Relaxed structures from a DFT study of SiHI adsorbed on Si-terminated NbSi2(10-12)

They can include metastable forms and reference structures, such as a clean host or a free molecule. Learned potentials proposed many of the starting structures, and made any amorphous part.

A slab (HINb27Si61), relaxed in rev-vdW-DF2 with the first 45 atoms held:
90
Lattice="14.3393 0 0 -4.658 10.7008 0 0 0 25" pbc="T T F"
Si 10.837 1.617 6
Si 6.56 2.243 6.037
Si -0.275 5.184 6
Si 9.787 5.81 6.037
Si 2.952 8.751 6
Si -1.325 9.377 6.037
Si 13.782 0.504 6.487
Si 2.67 4.071 6.487
Si 5.897 7.638 6.487
Nb 8.364 0.541 6.881
Si 4.105 1.081 6.863
Nb 11.592 4.108 6.881
Si 7.332 4.648 6.863
Nb 0.479 7.674 6.881
Si 10.559 8.215 6.863
Nb 0.284 2.986 7.313
Nb 3.511 6.553 7.313
Nb 6.738 10.12 7.313
Nb 1.702 0.082 7.744
Nb 4.929 3.648 7.744
Nb 8.156 7.215 7.744
Si 9.119 3.031 7.763
Si -1.993 6.598 7.763
Si 1.234 10.165 7.763
Si 12.238 1.901 8.138
Si 1.126 5.468 8.138
Si 4.353 9.035 8.138
Si 6.803 2.023 8.588
Si 2.526 2.649 8.626
Si 10.03 5.59 8.588
Si 5.753 6.216 8.626
Si -1.082 9.157 8.588
Si 8.981 9.783 8.626
Si 9.748 0.911 9.076
Si -1.364 4.478 9.076
Si 1.863 8.045 9.076
Nb 4.331 0.947 9.47
Si 0.071 1.487 9.451
Nb 7.558 4.514 9.47
Si 3.298 5.054 9.451
Nb 10.785 8.081 9.47
Si 6.525 8.621 9.451
Nb 10.589 3.393 9.901
Nb -0.523 6.96 9.901
Nb 2.704 10.526 9.901
Nb 12.014 0.487 10.331
Si 5.08 3.423 10.323
Nb 0.893 4.055 10.309
Si 8.307 6.994 10.332
Nb 4.108 7.623 10.301
Si -2.785 10.569 10.32
Si 8.223 2.304 10.712
Si 11.452 5.866 10.713
Si 0.333 9.439 10.713
Si 12.82 3.07 11.192
Si 5.945 5.986 11.204
Si 1.719 6.625 11.175
Si 9.248 9.57 11.177
Si 4.952 10.198 11.183
Si 2.729 2.429 11.263
Si 5.707 1.327 11.708
Si 8.923 4.896 11.728
Si -2.197 8.44 11.746
Nb 0.302 1.404 12.029
Nb 3.534 4.948 12.037
Nb 6.788 8.515 12.083
Si 10.441 1.899 12.208
Si -0.643 5.461 12.203
Si 2.579 9.031 12.201
Nb 3.361 0.197 12.421
Nb 6.573 3.764 12.411
Nb 9.79 7.334 12.451
Nb 7.965 0.876 12.865
Si 1.148 3.808 12.948
Nb 11.192 4.444 12.865
Si 4.397 7.352 12.937
Nb 0.074 8.015 12.865
Si 12.281 0.32 12.957
Si 4.199 2.628 13.22
Si 7.284 6.173 13.228
Si -3.709 9.878 13.228
Si 12.822 2.633 13.615
Si 8.923 3.269 13.606
Si 1.701 6.173 13.573
Si -2.164 6.814 13.61
Si 4.901 9.716 13.594
Si 1.037 10.416 13.592
Si 8.556 8.87 14.082
H 9.284 7.306 14.305
I 7.963 9.066 16.474

A slab (HINb27Si61), relaxed in rev-vdW-DF2 with the first 45 atoms held:
90
Lattice="14.3393 0 0 -4.658 10.7008 0 0 0 25" pbc="T T F"
Si 10.837 1.617 6
Si 6.56 2.243 6.037
Si -0.275 5.184 6
Si 9.787 5.81 6.037
Si 2.952 8.751 6
Si -1.325 9.377 6.037
Si 13.782 0.504 6.487
Si 2.67 4.071 6.487
Si 5.897 7.638 6.487
Nb 8.364 0.541 6.881
Si 4.105 1.081 6.863
Nb 11.592 4.108 6.881
Si 7.332 4.648 6.863
Nb 0.479 7.674 6.881
Si 10.559 8.215 6.863
Nb 0.284 2.986 7.313
Nb 3.511 6.553 7.313
Nb 6.738 10.12 7.313
Nb 1.702 0.082 7.744
Nb 4.929 3.648 7.744
Nb 8.156 7.215 7.744
Si 9.119 3.031 7.763
Si -1.993 6.598 7.763
Si 1.234 10.165 7.763
Si 12.238 1.901 8.138
Si 1.126 5.468 8.138
Si 4.353 9.035 8.138
Si 6.803 2.023 8.588
Si 2.526 2.649 8.626
Si 10.03 5.59 8.588
Si 5.753 6.216 8.626
Si -1.082 9.157 8.588
Si 8.981 9.783 8.626
Si 9.748 0.911 9.076
Si -1.364 4.478 9.076
Si 1.863 8.045 9.076
Nb 4.331 0.947 9.47
Si 0.071 1.487 9.451
Nb 7.558 4.514 9.47
Si 3.298 5.054 9.451
Nb 10.785 8.081 9.47
Si 6.525 8.621 9.451
Nb 10.589 3.393 9.901
Nb -0.523 6.96 9.901
Nb 2.704 10.526 9.901
Nb 12.005 0.496 10.312
Si 5.089 3.433 10.332
Nb 0.891 4.072 10.312
Si 8.313 6.998 10.321
Nb 4.122 7.627 10.309
Si -2.808 10.556 10.318
Si 8.22 2.305 10.742
Si 11.445 5.876 10.71
Si 0.33 9.428 10.71
Si 2.712 2.431 11.217
Si 12.835 3.064 11.17
Si 1.721 6.638 11.186
Si 4.959 10.188 11.155
Si 5.954 6.001 11.262
Si 9.178 9.568 11.254
Si 5.735 1.308 11.636
Si 8.943 4.902 11.679
Si -2.176 8.47 11.713
Nb 0.311 1.385 12.037
Nb 3.53 4.951 12.032
Nb 6.767 8.508 12.044
Si 10.455 1.904 12.214
Si -0.657 5.472 12.213
Si 2.588 9.039 12.225
Nb 3.347 0.229 12.4
Nb 9.815 7.342 12.404
Nb 6.569 3.756 12.488
Si 12.265 0.255 12.943
Nb 7.998 0.886 12.929
Nb 11.198 4.455 12.863
Nb 0.08 8.025 12.874
Si 1.131 3.799 12.954
Si 4.368 7.342 12.951
Si 4.205 2.682 13.192
Si 7.443 6.207 13.211
Si -3.698 9.774 13.208
Si 4.973 9.712 13.546
Si 12.841 2.633 13.574
Si 8.943 3.41 13.631
Si 1.669 6.15 13.585
Si -2.194 6.866 13.608
Si 0.93 10.431 13.593
Si 6.307 1.979 14.523
H 7.92 1.392 14.766
I 6.056 2.381 16.951

A slab (HINb27Si61), relaxed in rev-vdW-DF2 with the first 45 atoms held:
90
Lattice="14.3393 0 0 -4.658 10.7008 0 0 0 25" pbc="T T F"
Si 10.837 1.617 6
Si 6.56 2.243 6.037
Si -0.275 5.184 6
Si 9.787 5.81 6.037
Si 2.952 8.751 6
Si -1.325 9.377 6.037
Si 13.782 0.504 6.487
Si 2.67 4.071 6.487
Si 5.897 7.638 6.487
Nb 8.364 0.541 6.881
Si 4.105 1.081 6.863
Nb 11.592 4.108 6.881
Si 7.332 4.648 6.863
Nb 0.479 7.674 6.881
Si 10.559 8.215 6.863
Nb 0.284 2.986 7.313
Nb 3.511 6.553 7.313
Nb 6.738 10.12 7.313
Nb 1.702 0.082 7.744
Nb 4.929 3.648 7.744
Nb 8.156 7.215 7.744
Si 9.119 3.031 7.763
Si -1.993 6.598 7.763
Si 1.234 10.165 7.763
Si 12.238 1.901 8.138
Si 1.126 5.468 8.138
Si 4.353 9.035 8.138
Si 6.803 2.023 8.588
Si 2.526 2.649 8.626
Si 10.03 5.59 8.588
Si 5.753 6.216 8.626
Si -1.082 9.157 8.588
Si 8.981 9.783 8.626
Si 9.748 0.911 9.076
Si -1.364 4.478 9.076
Si 1.863 8.045 9.076
Nb 4.331 0.947 9.47
Si 0.071 1.487 9.451
Nb 7.558 4.514 9.47
Si 3.298 5.054 9.451
Nb 10.785 8.081 9.47
Si 6.525 8.621 9.451
Nb 10.589 3.393 9.901
Nb -0.523 6.96 9.901
Nb 2.704 10.526 9.901
Nb 12.009 0.492 10.316
Si 5.077 3.416 10.32
Nb 0.893 4.057 10.306
Si 8.34 6.994 10.346
Nb 4.109 7.636 10.309
Si -2.805 10.556 10.324
Si 8.215 2.29 10.708
Si 11.435 5.892 10.725
Si 0.328 9.44 10.71
Si 12.841 3.058 11.16
Si 5.913 5.973 11.169
Si 1.723 6.633 11.174
Si 4.941 10.214 11.192
Si 2.724 2.43 11.263
Si 9.178 9.548 11.259
Si 5.705 1.326 11.715
Si 8.962 4.872 11.739
Si -2.189 8.459 11.714
Nb 0.31 1.372 12.033
Nb 3.536 4.95 12.033
Nb 6.738 8.519 12.018
Si 10.428 1.923 12.218
Si -0.646 5.454 12.182
Si 2.57 9.025 12.207
Nb 3.356 0.204 12.411
Nb 6.57 3.78 12.409
Nb 9.792 7.341 12.507
Nb 7.96 0.878 12.864
Si 1.151 3.799 12.939
Nb 11.251 4.447 12.871
Nb 0.075 8.01 12.863
Si 12.225 0.182 12.965
Si 4.387 7.335 12.952
Si 7.294 6.246 13.129
Si 4.213 2.643 13.208
Si -3.681 9.799 13.202
Si 12.761 2.495 13.532
Si 1.715 6.176 13.572
Si -2.146 6.861 13.599
Si 4.857 9.676 13.581
Si 1.026 10.418 13.595
Si 8.803 3.256 13.671
Si 10.27 4.509 15.193
I 9.128 6.801 15.615
H 10.17 3.866 16.543

A slab (HINb27Si61), relaxed in rev-vdW-DF2 with the first 45 atoms held:
90
Lattice="14.3393 0 0 -4.658 10.7008 0 0 0 25" pbc="T T F"
Si 10.837 1.617 6
Si 6.56 2.243 6.037
Si -0.275 5.184 6
Si 9.787 5.81 6.037
Si 2.952 8.751 6
Si -1.325 9.377 6.037
Si 13.782 0.504 6.487
Si 2.67 4.071 6.487
Si 5.897 7.638 6.487
Nb 8.364 0.541 6.881
Si 4.105 1.081 6.863
Nb 11.592 4.108 6.881
Si 7.332 4.648 6.863
Nb 0.479 7.674 6.881
Si 10.559 8.215 6.863
Nb 0.284 2.986 7.313
Nb 3.511 6.553 7.313
Nb 6.738 10.12 7.313
Nb 1.702 0.082 7.744
Nb 4.929 3.648 7.744
Nb 8.156 7.215 7.744
Si 9.119 3.031 7.763
Si -1.993 6.598 7.763
Si 1.234 10.165 7.763
Si 12.238 1.901 8.138
Si 1.126 5.468 8.138
Si 4.353 9.035 8.138
Si 6.803 2.023 8.588
Si 2.526 2.649 8.626
Si 10.03 5.59 8.588
Si 5.753 6.216 8.626
Si -1.082 9.157 8.588
Si 8.981 9.783 8.626
Si 9.748 0.911 9.076
Si -1.364 4.478 9.076
Si 1.863 8.045 9.076
Nb 4.331 0.947 9.47
Si 0.071 1.487 9.451
Nb 7.558 4.514 9.47
Si 3.298 5.054 9.451
Nb 10.785 8.081 9.47
Si 6.525 8.621 9.451
Nb 10.589 3.393 9.901
Nb -0.523 6.96 9.901
Nb 2.704 10.526 9.901
Nb 12.005 0.492 10.312
Si 5.079 3.435 10.326
Nb 0.893 4.064 10.307
Si 8.319 6.989 10.328
Nb 4.119 7.626 10.308
Si -2.809 10.553 10.317
Si 8.218 2.303 10.729
Si 11.449 5.871 10.709
Si 0.334 9.43 10.71
Si 2.722 2.422 11.214
Si 12.841 3.067 11.173
Si 5.928 5.978 11.234
Si 1.721 6.627 11.181
Si 4.957 10.185 11.162
Si 9.18 9.559 11.254
Si 5.709 1.326 11.637
Si 8.947 4.862 11.73
Si -2.176 8.46 11.709
Nb 0.315 1.379 12.033
Nb 3.529 4.947 12.041
Nb 6.755 8.521 12.04
Si 10.481 1.874 12.164
Si -0.646 5.463 12.213
Si 2.603 9.021 12.228
Nb 3.347 0.216 12.391
Nb 9.824 7.329 12.414
Nb 6.592 3.759 12.473
Nb 7.946 0.9 12.895
Si 1.144 3.789 12.95
Nb 11.212 4.45 12.864
Nb 0.079 8.007 12.871
Si 12.279 0.243 12.951
Si 4.384 7.342 12.96
Si 7.442 6.261 13.13
Si 4.153 2.662 13.241
Si -3.689 9.776 13.208
Si 0.989 10.395 13.542
Si 12.849 2.617 13.575
Si 9.053 3.221 13.63
Si 1.685 6.157 13.583
Si -2.178 6.86 13.608
Si 4.925 9.742 13.57
H 6.547 3.857 14.38
Si 6.218 2.161 14.495
I 6.215 2.293 16.965

A slab (HINb27Si61), relaxed in rev-vdW-DF2 with the first 45 atoms held:
90
Lattice="14.3393 0 0 -4.658 10.7008 0 0 0 25" pbc="T T F"
Si 10.837 1.617 6
Si 6.56 2.243 6.037
Si -0.275 5.184 6
Si 9.787 5.81 6.037
Si 2.952 8.751 6
Si -1.325 9.377 6.037
Si 13.782 0.504 6.487
Si 2.67 4.071 6.487
Si 5.897 7.638 6.487
Nb 8.364 0.541 6.881
Si 4.105 1.081 6.863
Nb 11.592 4.108 6.881
Si 7.332 4.648 6.863
Nb 0.479 7.674 6.881
Si 10.559 8.215 6.863
Nb 0.284 2.986 7.313
Nb 3.511 6.553 7.313
Nb 6.738 10.12 7.313
Nb 1.702 0.082 7.744
Nb 4.929 3.648 7.744
Nb 8.156 7.215 7.744
Si 9.119 3.031 7.763
Si -1.993 6.598 7.763
Si 1.234 10.165 7.763
Si 12.238 1.901 8.138
Si 1.126 5.468 8.138
Si 4.353 9.035 8.138
Si 6.803 2.023 8.588
Si 2.526 2.649 8.626
Si 10.03 5.59 8.588
Si 5.753 6.216 8.626
Si -1.082 9.157 8.588
Si 8.981 9.783 8.626
Si 9.748 0.911 9.076
Si -1.364 4.478 9.076
Si 1.863 8.045 9.076
Nb 4.331 0.947 9.47
Si 0.071 1.487 9.451
Nb 7.558 4.514 9.47
Si 3.298 5.054 9.451
Nb 10.785 8.081 9.47
Si 6.525 8.621 9.451
Nb 10.589 3.393 9.901
Nb -0.523 6.96 9.901
Nb 2.704 10.526 9.901
Nb 12.014 0.489 10.301
Si 5.083 3.429 10.324
Nb 0.894 4.059 10.307
Si 8.307 6.995 10.332
Nb 4.12 7.629 10.311
Si -2.794 10.571 10.319
Si 8.221 2.303 10.71
Si 11.457 5.866 10.709
Si 0.332 9.434 10.715
Si 12.829 3.067 11.178
Si 5.951 5.995 11.244
Si 1.721 6.637 11.18
Si 4.943 10.202 11.175
Si 2.725 2.433 11.258
Si 9.195 9.553 11.301
Si 5.71 1.335 11.709
Si 8.935 4.89 11.701
Si -2.217 8.469 11.763
Nb 0.297 1.394 12.035
Nb 3.537 4.955 12.038
Nb 6.752 8.526 12.03
Si 10.456 1.892 12.202
Si -0.629 5.452 12.193
Si 2.583 9.032 12.215
Nb 3.369 0.206 12.409
Nb 6.59 3.775 12.413
Nb 9.816 7.303 12.457
Si 12.244 0.228 12.941
Nb 7.966 0.891 12.866
Si 1.166 3.794 12.947
Nb 11.194 4.444 12.865
Nb 0.069 8.02 12.875
Si 4.391 7.38 12.951
Si 4.197 2.64 13.213
Si 7.406 6.21 13.217
Si -3.665 9.903 13.279
Si 12.805 2.594 13.581
Si 8.927 3.29 13.603
Si 1.706 6.18 13.577
Si -2.151 6.793 13.6
Si 4.968 9.774 13.581
Si 1.043 10.43 13.592
Si 9.882 8.287 14.882
H -3.405 8.222 15.946
I 7.953 9.226 16.216
